Relaxed structures from a DFT study of Sc at the Σ5 (310)[001] symmetric tilt grain boundary in fcc Cu

They can include metastable forms and reference structures, such as a clean host or a free molecule. Learned potentials proposed many of the starting structures, and made any amorphous part.

A bicrystal and its third vector (Cu159Sc), relaxed in r2SCAN:
160
Lattice="7.1513 5.6536 0 -7.1513 5.6536 0 0 0 23.2246" pbc="T T T"
Cu 0.9 0.906 -0.001
Cu -4.468 4.72 -0.001
Cu -0.89 4.72 -0.001
Cu 2.685 4.723 -0.001
Cu -2.679 6.556 -0.001
Cu 0.893 6.559 -0.001
Cu 4.472 6.563 -0.001
Cu -0.892 10.377 -0.001
Cu -2.679 3.139 1.143
Cu 0.896 3.138 1.143
Cu -2.679 8.79 1.143
Cu 0.897 8.792 1.143
Cu -0.889 1.411 1.551
Cu -4.465 7.064 1.554
Cu -0.893 7.064 1.554
Cu 2.682 7.065 1.551
Cu -6.254 5.362 2.089
Cu -2.679 5.362 2.091
Cu 0.895 5.362 2.089
Cu 4.472 5.363 2.086
Cu -4.466 3.701 2.691
Cu -0.892 3.702 2.691
Cu 2.683 3.701 2.692
Cu -0.889 9.355 2.692
Cu 0.898 1.96 3.277
Cu -2.679 7.612 3.28
Cu 0.895 7.614 3.277
Cu 4.472 7.612 3.274
Cu -4.465 5.936 3.811
Cu -0.893 5.936 3.811
Cu 2.683 5.937 3.806
Cu 6.261 5.937 3.806
Cu -2.679 4.242 4.371
Cu 0.893 4.244 4.37
Cu 4.472 4.243 4.357
Cu 0.9 9.897 4.37
Cu -0.895 2.544 4.949
Cu 2.688 8.198 4.949
Cu 2.684 2.542 4.951
Cu -0.89 8.195 4.951
Cu 0.897 0.842 5.514
Cu -2.679 6.492 5.522
Cu 0.896 6.496 5.514
Cu 4.472 6.493 5.51
Cu -4.459 4.808 6.073
Cu -0.9 4.808 6.073
Cu 2.691 4.803 6.054
Cu -0.898 10.457 6.054
Cu -2.679 3.108 6.637
Cu 0.891 3.106 6.626
Cu -2.679 8.758 6.617
Cu 0.902 8.76 6.626
Cu -0.903 1.399 7.203
Cu -4.463 7.061 7.212
Cu -0.895 7.061 7.212
Cu 2.696 7.053 7.203
Cu -6.258 5.364 7.749
Cu 0.9 5.364 7.749
Cu 4.472 5.349 7.777
Cu -2.679 5.376 7.805
Cu -4.455 3.683 8.315
Cu -0.903 3.683 8.315
Cu 2.685 3.693 8.293
Cu -0.892 9.347 8.293
Cu 0.876 1.943 8.86
Cu -2.679 7.64 8.903
Cu 0.917 7.597 8.86
Cu 4.472 7.583 8.896
Cu 2.693 5.922 9.485
Cu 6.251 5.922 9.485
Cu -4.475 5.957 9.502
Cu -0.883 5.957 9.502
Cu 0.873 4.27 9.983
Cu 0.92 9.924 9.983
Cu -2.679 4.204 10.064
Cu 4.472 4.221 10.103
Cu 2.58 2.578 10.44
Cu -0.787 8.231 10.44
Cu -0.875 2.472 10.457
Cu 2.668 8.126 10.457
Cu 0.965 0.93 11.612
Cu -4.521 4.657 11.612
Cu -0.837 4.657 11.612
Cu 2.624 4.78 11.612
Cu 0.828 6.584 11.612
Cu 4.472 6.566 11.611
Sc -2.679 6.656 11.612
Cu -0.831 10.433 11.612
Cu -0.875 2.472 12.766
Cu 2.58 2.578 12.783
Cu 2.668 8.126 12.766
Cu -0.787 8.231 12.783
Cu 4.472 4.221 13.12
Cu -2.679 4.205 13.159
Cu 0.873 4.27 13.24
Cu 0.92 9.924 13.24
Cu 2.693 5.922 13.738
Cu 6.251 5.922 13.738
Cu -4.475 5.957 13.721
Cu -0.883 5.957 13.721
Cu -2.679 7.64 14.32
Cu 4.472 7.583 14.327
Cu 0.876 1.943 14.363
Cu 0.917 7.597 14.363
Cu -4.455 3.683 14.908
Cu -0.903 3.683 14.908
Cu 2.685 3.693 14.93
Cu -0.892 9.347 14.93
Cu 4.472 5.349 15.446
Cu -2.679 5.376 15.418
Cu -6.258 5.364 15.474
Cu 0.9 5.364 15.474
Cu -0.903 1.399 16.02
Cu -4.463 7.061 16.011
Cu -0.895 7.061 16.011
Cu 2.696 7.053 16.02
Cu -2.679 3.108 16.586
Cu 0.891 3.106 16.597
Cu -2.679 8.758 16.606
Cu 0.902 8.76 16.597
Cu -0.9 4.808 17.15
Cu -4.459 4.808 17.15
Cu 2.691 4.804 17.169
Cu -0.898 10.457 17.169
Cu 0.897 0.842 17.709
Cu -2.679 6.492 17.701
Cu 0.896 6.496 17.709
Cu 4.472 6.493 17.713
Cu -0.895 2.544 18.274
Cu 2.684 2.542 18.272
Cu -0.891 8.195 18.272
Cu 2.688 8.198 18.274
Cu -2.679 4.242 18.852
Cu 0.893 4.244 18.853
Cu 4.472 4.244 18.866
Cu 0.9 9.897 18.853
Cu -4.465 5.936 19.412
Cu -0.893 5.936 19.412
Cu 2.683 5.937 19.417
Cu 6.261 5.937 19.417
Cu 0.898 1.96 19.946
Cu -2.679 7.612 19.943
Cu 0.895 7.614 19.946
Cu 4.472 7.612 19.949
Cu -4.466 3.702 20.532
Cu -0.892 3.702 20.532
Cu 2.682 3.701 20.531
Cu -0.889 9.355 20.531
Cu -6.254 5.362 21.134
Cu -2.679 5.362 21.132
Cu 0.895 5.362 21.134
Cu 4.472 5.363 21.137
Cu -0.889 1.411 21.672
Cu -4.465 7.064 21.669
Cu -0.893 7.064 21.669
Cu 2.682 7.065 21.672
Cu -2.679 3.139 22.08
Cu 0.896 3.138 22.08
Cu -2.679 8.79 22.08
Cu 0.897 8.792 22.08

A bicrystal and its third vector (Cu79Sc), relaxed in r2SCAN:
80
Lattice="3.5757 5.6536 0 -3.5757 5.6536 0 0 0 23.2918" pbc="T T T"
Cu -0.892 4.725 0.001
Cu 2.684 4.724 0.001
Cu -2.68 6.562 0.001
Cu 0.896 6.563 0.001
Cu 0.896 3.141 1.145
Cu 0.896 8.795 1.144
Cu -0.893 1.414 1.555
Cu -0.891 7.067 1.555
Cu -2.68 5.365 2.09
Cu 0.896 5.366 2.086
Cu -0.891 3.704 2.694
Cu -0.893 9.357 2.694
Cu 0.896 1.96 3.278
Cu 0.896 7.618 3.281
Cu -0.891 5.94 3.811
Cu 2.683 5.94 3.811
Cu -2.68 4.246 4.367
Cu 0.896 4.25 4.367
Cu -0.889 2.546 4.953
Cu -0.895 8.2 4.953
Cu -2.68 6.492 5.518
Cu 0.896 6.501 5.521
Cu -0.893 4.809 6.064
Cu 2.685 4.809 6.064
Cu 0.896 3.106 6.63
Cu 0.896 8.775 6.619
Cu -0.88 1.404 7.209
Cu -0.904 7.058 7.209
Cu -2.68 5.381 7.791
Cu 0.896 5.35 7.758
Cu -0.893 3.695 8.309
Cu -0.891 9.349 8.309
Cu 0.896 7.616 8.808
Cu 0.896 1.948 8.927
Cu -0.819 5.947 9.519
Cu 2.611 5.947 9.518
Cu 0.896 4.165 10.048
Cu -2.68 4.337 10.028
Cu -1.038 2.548 10.461
Cu -0.746 8.202 10.461
Cu -0.845 4.684 11.647
Cu 2.637 4.685 11.647
Cu 0.895 6.546 11.647
Sc -2.679 6.697 11.647
Cu -1.039 2.548 12.832
Cu -0.746 8.202 12.833
Cu 0.896 4.165 13.246
Cu -2.68 4.337 13.266
Cu -0.819 5.947 13.775
Cu 2.611 5.947 13.775
Cu 0.896 1.948 14.367
Cu 0.896 7.616 14.486
Cu -0.893 3.695 14.985
Cu -0.891 9.349 14.985
Cu 0.896 5.35 15.536
Cu -2.68 5.381 15.503
Cu -0.88 1.404 16.085
Cu -0.904 7.058 16.085
Cu 0.896 3.106 16.664
Cu 0.896 8.775 16.675
Cu -0.893 4.809 17.229
Cu 2.685 4.809 17.229
Cu -2.68 6.492 17.776
Cu 0.896 6.501 17.773
Cu -0.889 2.546 18.34
Cu -0.895 8.2 18.34
Cu -2.68 4.246 18.927
Cu 0.896 4.25 18.927
Cu -0.891 5.94 19.483
Cu 2.683 5.94 19.483
Cu 0.896 1.96 20.015
Cu 0.896 7.618 20.013
Cu -0.891 3.704 20.6
Cu -0.893 9.357 20.6
Cu -2.68 5.365 21.204
Cu 0.896 5.366 21.207
Cu -0.893 1.414 21.739
Cu -0.891 7.067 21.739
Cu 0.896 3.141 22.149
Cu 0.896 8.795 22.149

A bicrystal and its third vector (Cu39Sc), relaxed in r2SCAN:
{"group": "Pmm2", "cell": {"a": 3.576, "b": 23.426, "c": 5.654}, "sites": [["Cu", "1a", 0, 0, 0.1651], ["Cu", "1b", 0, 0.5, 0.1806], ["Cu", "1c", 0.5, 0, 0.8395], ["Cu", "2g", 0, 0.0664, 0.7499], ["Cu", "2g", 0, 0.1151, 0.3451], ["Cu", "2g", 0, 0.1628, 0.9489], ["Cu", "2g", 0, 0.2118, 0.5492], ["Cu", "2g", 0, 0.2591, 0.1484], ["Cu", "2g", 0, 0.3084, 0.7513], ["Cu", "2g", 0, 0.3547, 0.3454], ["Cu", "2g", 0, 0.4069, 0.9484], ["Cu", "2g", 0, 0.4471, 0.5419], ["Cu", "2h", 0.5, 0.0489, 0.4446], ["Cu", "2h", 0.5, 0.0891, 0.0508], ["Cu", "2h", 0.5, 0.1402, 0.6527], ["Cu", "2h", 0.5, 0.1865, 0.248], ["Cu", "2h", 0.5, 0.2359, 0.8501], ["Cu", "2h", 0.5, 0.2832, 0.4487], ["Cu", "2h", 0.5, 0.3323, 0.0503], ["Cu", "2h", 0.5, 0.3795, 0.6525], ["Cu", "2h", 0.5, 0.4289, 0.2466], ["Sc", "1d", 0.5, 0.5, 0.825]]}
